Relaxed surfaces of SrSbAs2 (C2/m)

Miller indices refer to the conventional cell with roughly a = 9.8 Å, b = 8.0 Å, c = 6.0 Å, beta = 112.0°. A slab's termination, or an adsorbate's site, needn't be the most stable one. Unless it was free, the lattice is the bulk crystal's, which may come from another functional.

A (001) slab (12 As, 6 Sb and 6 Sr atoms), relaxed in r2SCAN+rVV10:
24
Lattice="6.2737 0 0 -1.285 6.1407 0 0 0 30.3768" pbc="T T F"
Sb 4.027 1.825 8.026
Sr 1.147 4.165 8.147
As 1.506 1.121 8.422
As 4.2 4.437 8.422
Sb 4.667 1.305 10.731
As 0.927 2.042 10.66
As 3.179 4.815 10.66
Sr -0.059 5.145 11.473
Sr 2.899 2.742 13.326
Sb 5.723 0.448 13.852
As -0.311 3.047 14.089
As 1.943 5.821 14.089
As 2.643 0.647 16.288
As 4.897 3.422 16.288
Sb -1.137 6.021 16.525
Sr 1.687 3.726 17.051
Sr 4.644 1.324 18.904
Sb -0.082 5.163 19.646
As 1.406 1.653 19.717
As 3.658 4.426 19.717
As 0.385 2.031 21.955
As 3.079 5.348 21.955
Sr 3.439 2.303 22.23
Sb 0.558 4.643 22.351

A (111) slab (12 As, 6 Sb and 6 Sr atoms), relaxed in r2SCAN+rVV10:
24
Lattice="6.2737 0 0 -3.0738 9.4766 0 0 0 25.0868" pbc="T T F"
As -1.653 7.693 7.845
Sb 0.903 8.325 7.806
As 1.51 4.159 8.047
Sr 4.609 4.299 8.78
Sr 1.291 1.115 9.114
As 4.353 0.778 9.632
Sb 1.565 6.222 9.619
As -2.2 7.068 10.134
As 0.145 3.135 11.386
Sb 2.683 3.875 11.645
As 0.085 9.351 11.592
Sr 3.106 9.075 12.5
Sr -0.183 6.053 12.587
Sb 3.313 1.776 13.442
As 2.838 5.777 13.495
As -0.422 2.516 13.701
As -1.151 8.059 14.953
As 1.643 4.873 15.455
Sb 1.358 8.906 15.468
Sr 4.706 4.536 15.973
Sr 1.387 1.352 16.307
As 4.487 1.492 17.04
As -1.698 7.434 17.241
Sb 2.02 6.802 17.281
